Relaxed structures: P-3m1 CaO2H2(0001) on Pnma SrGd2O4(100)

4 cells of CaO2H2(0001) on 1 of SrGd2O4(100), with [11-20] along [010]; the film is strained by −3.2% and −3.4% in the plane and +2.1% along its normal. The learned potential PET-MAD placed the film on the substrate, for up to three pairs of terminations. DFT then relaxed up to 6 Å on each side of the interface, with the rest of the substrate held and the rest of the film rigid, and the same atoms of each slab alone.

The interface (16 Ca, 16 Gd, 32 H, 64 O and 8 Sr atoms), relaxed in r2SCAN+rVV10:
136
Lattice="3.4505 0 0 0 11.9805 0 0 0 53.76" pbc="T T F"
Sr 0.867 7.939 7.239
O 2.589 9.642 7.473
O 2.587 6.229 8.152
Gd 0.861 10.694 8.684
O 0.863 0.871 8.863
Gd 0.864 4.712 8.884
O 2.589 3.558 9.473
O 0.864 8.555 9.666
Gd 2.588 1.353 10.125
O 2.588 11.008 10.229
Gd 2.589 7.381 10.291
O 0.861 5.789 10.748
O 0.863 2.147 11.642
Sr 2.588 4.106 12.028
Sr 0.864 10.271 11.98
O 2.588 8.071 12.372
O 2.588 11.764 13.18
Gd 0.863 1.348 13.744
Gd 0.863 7.316 13.659
O 0.863 5.039 13.763
O 2.588 2.597 14.384
O 0.863 9.384 14.599
O 2.588 6.941 15.219
Gd 2.588 10.633 15.239
Gd 2.588 4.664 15.324
O 0.863 0.216 15.802
O 0.863 3.839 16.645
Sr 2.588 1.79 17.005
Sr 0.863 7.78 17.005
O 2.588 9.829 17.364
O 2.588 6.207 18.207
Gd 0.863 10.654 18.686
O 0.863 0.951 18.79
Gd 0.863 4.642 18.771
O 2.588 3.394 19.411
O 0.863 8.587 19.626
O 2.588 11.03 20.247
Gd 2.588 7.338 20.266
Gd 2.588 1.326 20.351
O 0.863 5.774 20.829
O 0.863 2.133 21.675
Sr 2.588 4.244 21.988
Sr 0.868 10.135 22.021
O 2.593 8.174 22.396
O 2.594 11.739 23.319
Gd 0.861 1.363 23.784
O 0.866 5.031 23.774
Gd 0.869 7.391 23.876
O 2.586 2.58 24.435
O 0.875 9.534 24.578
O 2.594 6.914 25.237
Gd 2.594 4.729 25.264
Gd 2.607 10.677 25.262
O 0.865 0.223 25.883
O 0.866 3.888 26.584
Sr 2.525 1.817 26.98
H 0.795 3.695 27.557
H 0.582 8.161 27.555
H 2.289 5.912 27.846
H 1.582 11.533 27.795
O 0.614 8.486 28.463
O 2.266 11.608 28.485
O 0.679 2.465 28.747
O 2.368 5.545 28.733
Ca 2.33 9.512 29.612
Ca 2.373 3.531 29.934
Ca 0.631 6.554 29.889
Ca 0.574 0.585 29.957
O 0.601 10.452 30.862
O 2.332 7.641 31.013
O 2.294 1.51 31.147
O 0.654 4.593 31.105
H 0.519 10.305 31.81
H 2.563 7.723 31.944
H 2.412 1.488 32.104
H 0.559 4.593 32.063
H 0.723 2.546 32.553
H 2.268 5.562 32.552
H 0.853 8.439 32.577
H 2.274 11.485 32.552
O 0.627 2.532 33.511
O 2.353 5.527 33.511
O 0.627 8.522 33.511
O 2.353 11.517 33.511
Ca 0.628 0.536 34.708
Ca 2.353 3.531 34.708
Ca 0.628 6.526 34.708
Ca 2.353 9.521 34.708
O 2.353 1.537 35.904
O 0.627 4.532 35.904
O 2.353 7.527 35.904
O 0.627 10.522 35.904
H 2.357 1.537 36.87
H 0.632 4.532 36.87
H 2.357 7.527 36.87
H 0.632 10.522 36.87
H 0.633 2.529 37.373
H 2.358 5.524 37.373
H 0.633 8.52 37.373
H 2.358 11.515 37.373
O 0.627 2.532 38.34
O 2.353 5.527 38.34
O 0.627 8.522 38.34
O 2.353 11.517 38.34
Ca 0.628 0.536 39.536
Ca 2.353 3.531 39.536
Ca 0.628 6.526 39.536
Ca 2.353 9.521 39.536
O 2.353 1.537 40.732
O 0.627 4.532 40.732
O 2.353 7.527 40.732
O 0.627 10.522 40.732
H 2.359 1.534 41.693
H 0.634 4.529 41.693
H 2.359 7.524 41.693
H 0.634 10.52 41.693
H 0.635 2.525 42.262
H 2.361 5.52 42.262
H 0.635 8.515 42.262
H 2.361 11.51 42.262
O 0.628 2.524 43.223
O 2.353 5.519 43.223
O 0.628 8.514 43.223
O 2.353 11.509 43.223
Ca 0.629 0.529 44.421
Ca 2.354 3.524 44.421
Ca 0.629 6.519 44.421
Ca 2.354 9.514 44.421
O 2.353 1.529 45.6
O 0.627 4.524 45.6
O 2.353 7.519 45.6
O 0.627 10.514 45.6
H 2.364 1.531 46.557
H 0.638 4.526 46.557
H 2.364 7.521 46.557
H 0.638 10.517 46.557

The strained slab of P-3m1 CaO2H2(0001) alone (16 Ca, 32 H and 32 O atoms), relaxed in r2SCAN+rVV10:
80
Lattice="3.4505 0 0 0 11.9805 0 0 0 32" pbc="T T F"
H 0.641 2.537 6.571
H 2.366 5.532 6.571
H 0.641 8.527 6.571
H 2.366 11.522 6.571
O 0.636 2.54 7.529
O 2.361 5.535 7.529
O 0.636 8.53 7.529
O 2.361 11.525 7.529
Ca 0.637 0.544 8.71
Ca 2.362 3.54 8.71
Ca 0.637 6.535 8.71
Ca 2.362 9.53 8.71
O 2.361 1.545 9.902
O 0.636 4.54 9.902
O 2.361 7.535 9.902
O 0.636 10.53 9.902
H 2.366 1.542 10.865
H 0.641 4.537 10.865
H 2.366 7.532 10.865
H 0.641 10.527 10.865
H 0.642 2.535 11.426
H 2.368 5.53 11.426
H 0.642 8.525 11.426
H 2.368 11.52 11.426
O 0.636 2.533 12.389
O 2.362 5.529 12.389
O 0.636 8.524 12.389
O 2.362 11.519 12.389
Ca 0.637 0.538 13.586
Ca 2.363 3.533 13.586
Ca 0.637 6.528 13.586
Ca 2.363 9.523 13.586
O 2.361 1.538 14.781
O 0.636 4.534 14.781
O 2.361 7.529 14.781
O 0.636 10.524 14.781
H 2.366 1.538 15.748
H 0.641 4.534 15.748
H 2.366 7.529 15.748
H 0.641 10.524 15.748
H 0.642 2.531 16.25
H 2.367 5.526 16.25
H 0.642 8.521 16.25
H 2.367 11.516 16.25
O 0.636 2.533 17.217
O 2.362 5.529 17.217
O 0.636 8.524 17.217
O 2.362 11.519 17.217
Ca 0.637 0.538 18.414
Ca 2.363 3.533 18.414
Ca 0.637 6.528 18.414
Ca 2.363 9.523 18.414
O 2.361 1.538 19.61
O 0.636 4.534 19.61
O 2.361 7.529 19.61
O 0.636 10.524 19.61
H 2.368 1.536 20.571
H 0.643 4.531 20.571
H 2.368 7.526 20.571
H 0.643 10.521 20.571
H 0.644 2.526 21.14
H 2.37 5.521 21.14
H 0.644 8.516 21.14
H 2.37 11.511 21.14
O 0.637 2.526 22.101
O 2.362 5.521 22.101
O 0.637 8.516 22.101
O 2.362 11.511 22.101
Ca 0.638 0.531 23.298
Ca 2.363 3.526 23.298
Ca 0.638 6.521 23.298
Ca 2.363 9.516 23.298
O 2.362 1.531 24.478
O 0.636 4.526 24.478
O 2.362 7.521 24.478
O 0.636 10.516 24.478
H 2.373 1.533 25.435
H 0.647 4.528 25.435
H 2.373 7.523 25.435
H 0.647 10.518 25.435
